Relaxed structures from a DFT study of these cases:
- B in place of one W atom in the top plane of the W(100) surface
- B in place of one W atom 1.5 Å below the W(100) surface
- B in place of one W atom 3.1 Å below the W(100) surface
- B in place of one W atom 4.6 Å below the W(100) surface

They can include metastable forms, forms that only their symmetry keeps from distorting, and reference structures, such as a clean host or a free molecule. Many lattices were held, and may come from another functional. Learned potentials proposed many of the starting structures, and made any amorphous part.

A slab (1 B and 55 W atoms), relaxed in rev-vdW-DF2 with the first 16 atoms held:
56
Lattice="8.9724 0 0 0 8.9724 0 0 0 23" pbc="T T F"
W 2.243 0 5.5
W 6.729 0 5.5
W 0 2.243 5.5
W 4.486 2.243 5.5
W 2.243 4.486 5.5
W 6.729 4.486 5.5
W 0 6.729 5.5
W 4.486 6.729 5.5
W 0 0 7.086
W 4.486 0 7.086
W 2.243 2.243 7.086
W 6.729 2.243 7.086
W 0 4.486 7.086
W 4.486 4.486 7.086
W 2.243 6.729 7.086
W 6.729 6.729 7.086
W 0 2.243 8.666
W 4.485 2.243 8.659
W 2.242 4.488 8.655
W 6.732 4.487 8.664
W 4.486 6.729 8.658
W 8.971 6.729 8.668
W 2.242 8.97 8.655
W 6.731 8.971 8.664
W 2.235 2.243 10.25
W 8.971 0.002 10.252
W 6.736 2.243 10.253
W 4.49 4.494 10.251
W 8.971 4.484 10.252
W 2.242 6.729 10.255
W 6.729 6.729 10.25
W 4.49 8.965 10.251
W 2.268 0.008 11.797
W 6.719 0.014 11.83
W 0.001 2.243 11.819
W 4.469 2.243 11.754
W 2.269 4.478 11.797
W 6.719 4.472 11.83
W 0.001 6.729 11.82
W 4.47 6.729 11.801
W 0.051 0.01 13.403
W 0.051 4.476 13.404
W 6.682 6.729 13.391
W 4.47 0.028 13.477
W 2.266 2.243 13.476
W 6.647 2.243 13.462
W 4.47 4.458 13.476
W 2.263 6.729 13.466
B 4.464 2.243 14.101
W 2.213 4.535 14.832
W 4.511 6.73 14.843
W 2.212 8.923 14.832
W 8.743 2.243 14.888
W 7.017 4.576 14.91
W 8.736 6.73 14.903
W 7.017 8.882 14.909

A slab (1 B and 55 W atoms), relaxed in rev-vdW-DF2 with the first 16 atoms held:
56
Lattice="8.9724 0 0 0 8.9724 0 0 0 23" pbc="T T F"
W 2.243 0 5.5
W 6.729 0 5.5
W 0 2.243 5.5
W 4.486 2.243 5.5
W 2.243 4.486 5.5
W 6.729 4.486 5.5
W 0 6.729 5.5
W 4.486 6.729 5.5
W 0 0 7.086
W 4.486 0 7.086
W 2.243 2.243 7.086
W 6.729 2.243 7.086
W 0 4.486 7.086
W 4.486 4.486 7.086
W 2.243 6.729 7.086
W 6.729 6.729 7.086
W 6.729 0.004 8.67
W 0 2.243 8.657
W 4.486 2.243 8.657
W 2.243 4.496 8.667
W 6.729 4.482 8.67
W 4.49 6.729 8.651
W 8.969 6.729 8.651
W 2.243 8.962 8.667
W 2.243 2.243 10.22
W 2.243 6.73 10.24
W 0.004 0.004 10.25
W 4.482 0.004 10.25
W 6.729 2.243 10.25
W 0.004 4.482 10.25
W 4.482 4.482 10.25
W 6.729 6.729 10.252
W 2.243 0.015 11.846
W 0.015 2.244 11.835
W 4.471 2.244 11.835
W 2.243 4.472 11.845
W 6.729 4.514 11.816
W 0.025 6.73 11.786
W 4.461 6.73 11.786
W 6.729 8.944 11.816
B 2.243 2.243 12.558
W 6.73 2.243 13.33
W 4.543 4.555 13.449
W 8.916 4.555 13.449
W 4.543 8.905 13.449
W 8.916 8.904 13.449
W 2.243 6.73 13.485
W 6.729 6.729 13.49
W 2.243 0.924 14.431
W 2.243 3.564 14.431
W 4.537 6.729 14.835
W 8.922 6.729 14.835
W 6.729 0.302 14.928
W 4.611 2.244 14.937
W 8.849 2.245 14.938
W 6.73 4.182 14.929

A slab (1 B and 55 W atoms), relaxed in rev-vdW-DF2 with the first 16 atoms held:
56
Lattice="8.9724 0 0 0 8.9724 0 0 0 23" pbc="T T F"
W 2.243 0 5.5
W 6.729 0 5.5
W 0 2.243 5.5
W 4.486 2.243 5.5
W 2.243 4.486 5.5
W 6.729 4.486 5.5
W 0 6.729 5.5
W 4.486 6.729 5.5
W 0 0 7.086
W 4.486 0 7.086
W 2.243 2.243 7.086
W 6.729 2.243 7.086
W 0 4.486 7.086
W 4.486 4.486 7.086
W 2.243 6.729 7.086
W 6.729 6.729 7.086
W 2.242 4.486 8.607
W 2.25 0 8.667
W 6.731 0 8.665
W 0.004 2.246 8.659
W 4.48 2.25 8.667
W 6.728 4.486 8.669
W 0.004 6.727 8.659
W 4.479 6.722 8.668
W 0.009 0 10.233
W 4.49 0 10.242
W 6.73 2.248 10.242
W 0.028 4.486 10.249
W 6.73 6.725 10.242
W 2.244 2.28 10.257
W 4.445 4.486 10.271
W 2.244 6.693 10.257
B 2.224 4.486 10.993
W 2.269 0 11.807
W 6.754 0 11.815
W 8.967 2.235 11.814
W 4.482 2.255 11.83
W 6.765 4.486 11.815
W 4.482 6.718 11.83
W 8.967 6.738 11.814
W 0.057 0 13.402
W 4.539 0.001 13.412
W 6.718 2.243 13.418
W 2.221 2.275 13.395
W 0.107 4.486 13.381
W 4.557 4.486 13.422
W 2.221 6.697 13.394
W 6.718 6.729 13.419
W 2.465 0.001 14.845
W 4.254 2.241 14.85
W 8.775 2.218 14.866
W 2.495 4.486 14.858
W 7.071 4.486 14.867
W 4.253 6.733 14.851
W 8.776 6.755 14.866
W 7 8.971 14.889

A slab (1 B and 55 W atoms), relaxed in rev-vdW-DF2 with the first 16 atoms held:
56
Lattice="8.9724 0 0 0 8.9724 0 0 0 23" pbc="T T F"
W 2.243 0 5.5
W 6.729 0 5.5
W 0 2.243 5.5
W 4.486 2.243 5.5
W 2.243 4.486 5.5
W 6.729 4.486 5.5
W 0 6.729 5.5
W 4.486 6.729 5.5
W 0 0 7.086
W 4.486 0 7.086
W 2.243 2.243 7.086
W 6.729 2.243 7.086
W 0 4.486 7.086
W 4.486 4.486 7.086
W 2.243 6.729 7.086
W 6.729 6.729 7.086
W 6.729 0 8.655
W 0.011 2.254 8.658
W 4.476 2.253 8.658
W 2.253 4.496 8.674
W 6.723 4.482 8.672
W 0.01 6.719 8.657
W 4.483 6.725 8.661
W 2.239 8.966 8.671
W 4.485 0.006 10.232
W 6.724 2.239 10.24
W 4.475 4.489 10.241
W 2.246 6.717 10.239
W 6.735 6.729 10.233
W 8.967 8.967 10.239
W 2.234 2.276 10.284
W 0.031 4.477 10.284
W 4.483 2.245 11.79
W 8.955 2.223 11.799
W 6.713 4.475 11.798
W 0.003 6.723 11.787
W 4.498 6.739 11.784
W 2.226 8.957 11.791
W 6.722 8.967 11.812
B 1.704 3.949 11.897
W 4.395 4.479 13.339
W 2.235 6.644 13.333
W 4.436 0.016 13.391
W 8.959 0.007 13.424
W 2.218 2.219 13.424
W 6.745 2.23 13.423
W 8.947 4.457 13.423
W 6.754 6.696 13.4
W 2.174 4.433 14.738
W 0.026 2.243 14.815
W 4.651 2.285 14.837
W 0.067 6.858 14.829
W 6.381 4.462 14.858
W 4.64 6.851 14.863
W 2.206 8.638 14.852
W 6.501 8.82 14.89

A slab (1 B and 55 W atoms), relaxed in rev-vdW-DF2 with the first 16 atoms held:
56
Lattice="8.9724 0 0 0 8.9724 0 0 0 23" pbc="T T F"
W 2.243 0 5.5
W 6.729 0 5.5
W 0 2.243 5.5
W 4.486 2.243 5.5
W 2.243 4.486 5.5
W 6.729 4.486 5.5
W 0 6.729 5.5
W 4.486 6.729 5.5
W 0 0 7.086
W 4.486 0 7.086
W 2.243 2.243 7.086
W 6.729 2.243 7.086
W 0 4.486 7.086
W 4.486 4.486 7.086
W 2.243 6.729 7.086
W 6.729 6.729 7.086
W 6.73 0.002 8.658
W 4.484 2.243 8.658
W 8.967 2.243 8.659
W 2.245 4.503 8.655
W 6.731 4.484 8.657
W 0.017 6.729 8.655
W 4.47 6.729 8.653
W 2.245 8.955 8.655
W 2.238 2.243 10.228
W 6.725 2.243 10.235
W 0.008 4.499 10.223
W 4.477 4.492 10.221
W 6.719 6.729 10.23
W 0.008 8.959 10.222
W 4.477 8.966 10.222
B 2.194 6.729 11.119
W 4.459 2.243 11.805
W 8.951 2.243 11.8
W 2.248 4.54 11.794
W 6.734 4.489 11.8
W 0.011 6.729 11.799
W 4.384 6.729 11.784
W 2.248 8.918 11.793
W 6.734 8.97 11.8
W 2.188 2.243 13.372
W 6.683 2.243 13.402
W 0.032 4.488 13.408
W 4.512 4.496 13.402
W 6.676 6.729 13.379
W 0.032 8.971 13.408
W 4.512 8.962 13.403
W 2.173 6.73 13.532
W 2.482 0.05 14.889
W 4.214 2.243 14.868
W 8.73 2.243 14.865
W 2.483 4.436 14.889
W 6.954 4.489 14.862
W 4.275 6.729 14.878
W 8.68 6.73 14.886
W 6.955 8.97 14.863

A slab (1 B and 55 W atoms), relaxed in rev-vdW-DF2 with the first 16 atoms held:
56
Lattice="8.9724 0 0 0 8.9724 0 0 0 23" pbc="T T F"
W 2.243 0 5.5
W 6.729 0 5.5
W 0 2.243 5.5
W 4.486 2.243 5.5
W 2.243 4.486 5.5
W 6.729 4.486 5.5
W 0 6.729 5.5
W 4.486 6.729 5.5
W 0 0 7.086
W 4.486 0 7.086
W 2.243 2.243 7.086
W 6.729 2.243 7.086
W 0 4.486 7.086
W 4.486 4.486 7.086
W 2.243 6.729 7.086
W 6.729 6.729 7.086
W 8.966 2.234 8.648
W 6.724 4.481 8.648
W 4.482 2.243 8.652
W 2.234 4.515 8.678
W 0.026 6.717 8.678
W 4.472 6.733 8.658
W 2.25 8.958 8.657
W 6.731 8.971 8.652
W 2.241 2.245 10.231
W 6.72 2.235 10.237
W 4.488 4.501 10.23
W 8.938 4.452 10.232
W 6.725 6.728 10.229
W 0.021 8.966 10.228
W 4.477 8.961 10.228
B 1.688 6.17 10.258
W 4.463 2.236 11.806
W 8.944 2.23 11.799
W 2.248 4.501 11.774
W 6.732 4.477 11.805
W 4.443 6.734 11.78
W 8.965 6.713 11.778
W 2.263 8.958 11.775
W 6.738 8.969 11.802
W 2.215 6.736 13.34
W 2.187 2.227 13.385
W 6.688 2.243 13.409
W 0.045 4.483 13.391
W 4.517 4.491 13.387
W 6.674 6.723 13.375
W 0.048 8.961 13.379
W 4.522 8.969 13.394
W 4.208 2.236 14.864
W 8.733 2.23 14.857
W 2.486 4.497 14.857
W 6.984 4.512 14.863
W 4.195 6.715 14.876
W 8.715 6.725 14.86
W 2.48 8.943 14.866
W 6.99 8.945 14.859
